Relaxed structures: Fm-3m Ir(111) on P-1 CaGe2O5(010)

6 cells of Ir(111) on 1 of CaGe2O5(010), with [10-1] along [100]; the film is strained by −0.1% and −4.7% in the plane and +1.3% along its normal. The learned potential PET-MAD placed the film on the substrate, for up to three pairs of terminations. DFT then relaxed up to 6 Å on each side of the interface, with the rest of the substrate held and the rest of the film rigid, and the same atoms of each slab alone.

The interface (8 Ca, 16 Ge, 36 Ir and 40 O atoms), relaxed in r2SCAN+rVV10:
100
Lattice="5.4127 0 0 1.399 6.7135 0 0 0 48" pbc="T T F"
O 2.936 3.001 7.192
Ca 2.663 1.067 8.335
Ge 3.402 4.178 8.337
O 4.818 5.292 8.324
O 2.251 5.444 8.822
O 4.615 0.602 9.382
O 3.706 2.982 9.671
Ge 6.045 5.426 9.721
O 0.804 3.568 10.07
Ge 5.223 2.079 10.184
O 1.559 1.283 10.533
O 4.549 5.518 11.108
O 1.688 5.599 11.458
Ge 3.172 6.541 11.509
Ca 2.558 3.341 11.564
O 4.523 1.82 11.824
O 2.187 0.345 13.164
Ge 5.025 2.42 13.365
O 1.084 3.375 13.382
Ca 5.552 5.706 13.354
O 3.756 3.579 13.78
O 5.203 1.022 14.402
O 2.032 5.358 14.598
Ge 1.476 0.223 14.949
Ge 2.175 3.579 14.949
O 2.319 1.801 15.299
O 4.56 6.136 15.496
O 6.008 3.58 16.118
Ca 4.211 1.453 16.544
O 3.266 3.783 16.516
Ge 4.738 4.739 16.533
O 0.764 0.1 16.734
O 5.205 5.269 18.135
Ge 1.231 0.63 18.336
Ca 1.758 3.916 18.325
O 2.703 1.586 18.353
O 5.374 1.789 18.751
O 2.808 5.946 19.373
O 3.65 3.568 19.569
Ge 3.794 1.79 19.92
Ge 4.494 5.146 19.92
O 3.938 0.011 20.27
O 6.179 4.347 20.467
O 2.214 1.79 21.089
O 4.885 1.994 21.487
Ge 0.944 2.949 21.504
Ca 1.816 6.377 21.515
O 3.803 5.058 21.73
O 1.434 3.534 23.056
Ca 3.417 2.084 23.311
Ge 4.202 5.564 23.383
O 5.691 6.507 23.401
O 2.832 6.605 23.757
O 4.411 4.114 24.363
Ge 0.738 3.313 24.713
O 5.155 1.817 24.8
Ge 6.717 6.664 25.096
O 2.258 2.4 25.225
O 1.397 4.798 25.456
O 5.079 6.623 25.986
O 1.086 0.114 26.526
Ge 2.526 1.145 26.466
Ca 3.32 4.498 26.711
O 3.101 2.328 27.6
Ir 3.023 2.195 29.653
Ir 5.731 2.197 29.715
Ir 1.663 4.447 29.702
Ir 4.416 4.45 29.696
Ir 3.038 6.659 29.688
Ir 5.777 6.665 29.708
Ir 0.302 0.685 31.897
Ir 3.009 0.684 31.875
Ir 1.68 2.921 31.889
Ir 4.374 2.924 31.896
Ir 3.043 5.156 31.898
Ir 5.746 5.159 31.944
Ir 1.656 1.41 34.132
Ir 4.359 1.409 34.133
Ir 3.021 3.646 34.119
Ir 5.731 3.648 34.142
Ir 1.688 5.889 34.147
Ir 4.391 5.883 34.143
Ir 3.015 2.139 36.38
Ir 5.721 2.139 36.38
Ir 1.677 4.377 36.38
Ir 4.383 4.377 36.38
Ir 3.046 6.615 36.38
Ir 5.752 6.615 36.38
Ir 0.291 0.625 38.603
Ir 2.998 0.625 38.603
Ir 1.66 2.862 38.603
Ir 4.366 2.862 38.603
Ir 3.029 5.1 38.603
Ir 5.735 5.1 38.603
Ir 1.646 1.348 40.803
Ir 4.352 1.348 40.803
Ir 3.014 3.585 40.803
Ir 5.721 3.585 40.803
Ir 1.676 5.823 40.803
Ir 4.383 5.823 40.803

The slab of P-1 CaGe2O5(010) alone (8 Ca, 16 Ge and 40 O atoms), relaxed in r2SCAN+rVV10:
64
Lattice="5.4127 0 0 1.399 6.7135 0 0 0 33.6" pbc="T T F"
O 2.936 3.001 6.554
Ca 2.663 1.067 7.697
Ge 3.402 4.178 7.699
O 4.818 5.292 7.685
O 2.251 5.444 8.183
O 4.615 0.602 8.744
O 3.706 2.982 9.033
Ge 6.045 5.426 9.082
O 0.804 3.568 9.432
Ge 5.223 2.079 9.546
O 1.559 1.283 9.894
O 4.549 5.518 10.47
O 1.688 5.599 10.82
Ca 2.558 3.341 10.925
Ge 3.172 6.541 10.871
O 4.523 1.82 11.185
O 2.187 0.345 12.526
Ge 5.025 2.42 12.727
O 1.084 3.375 12.743
Ca 5.552 5.706 12.716
O 3.756 3.579 13.141
O 5.203 1.022 13.763
O 2.032 5.358 13.96
Ge 1.476 0.223 14.31
Ge 2.175 3.579 14.31
O 2.319 1.801 14.661
O 4.56 6.136 14.858
O 6.008 3.58 15.48
Ca 4.211 1.453 15.905
O 3.266 3.783 15.877
Ge 4.738 4.739 15.894
O 0.764 0.1 16.095
O 5.205 5.269 17.497
Ge 1.231 0.63 17.698
O 2.703 1.586 17.714
Ca 1.758 3.916 17.687
O 5.374 1.789 18.112
O 2.808 5.946 18.734
O 3.65 3.568 18.931
Ge 3.794 1.79 19.281
Ge 4.494 5.146 19.281
O 3.938 0.011 19.632
O 6.179 4.347 19.829
O 2.214 1.79 20.451
O 4.885 1.994 20.849
Ge 0.944 2.949 20.865
Ca 1.816 6.377 20.876
O 3.807 5.069 21.092
O 1.442 3.552 22.407
Ca 3.424 2.059 22.672
Ge 4.209 5.576 22.744
O 5.697 6.513 22.788
O 2.827 6.595 23.133
O 4.414 4.112 23.71
Ge 0.753 3.311 24.056
O 5.166 1.829 24.18
Ge 6.746 6.684 24.516
O 2.27 2.407 24.565
O 1.373 4.791 24.842
O 5.123 6.665 25.406
O 1.152 0.101 25.912
Ge 2.571 1.21 25.899
Ca 3.306 4.319 25.918
O 3.029 2.377 27.051

The strained slab of Fm-3m Ir(111) alone (36 Ir atoms), relaxed in r2SCAN+rVV10:
36
Lattice="5.4127 0 0 1.399 6.7135 0 0 0 25.6" pbc="T T F"
Ir 3.001 2.175 7.247
Ir 5.708 2.175 7.247
Ir 1.664 4.412 7.247
Ir 4.37 4.412 7.247
Ir 3.032 6.65 7.247
Ir 5.739 6.65 7.247
Ir 0.282 0.664 9.449
Ir 2.989 0.664 9.449
Ir 1.651 2.901 9.449
Ir 4.357 2.901 9.449
Ir 3.019 5.139 9.449
Ir 5.726 5.139 9.449
Ir 1.636 1.391 11.681
Ir 4.343 1.391 11.681
Ir 3.005 3.629 11.681
Ir 5.711 3.629 11.681
Ir 1.667 5.867 11.681
Ir 4.373 5.867 11.681
Ir 2.993 2.119 13.926
Ir 5.699 2.119 13.926
Ir 1.655 4.357 13.926
Ir 4.361 4.357 13.926
Ir 3.024 6.595 13.926
Ir 5.73 6.595 13.926
Ir 0.269 0.605 16.149
Ir 2.976 0.605 16.149
Ir 1.638 2.842 16.149
Ir 4.344 2.842 16.149
Ir 3.006 5.08 16.149
Ir 5.713 5.08 16.149
Ir 1.624 1.328 18.349
Ir 4.33 1.328 18.349
Ir 2.992 3.565 18.349
Ir 5.699 3.565 18.349
Ir 1.654 5.803 18.349
Ir 4.361 5.803 18.349
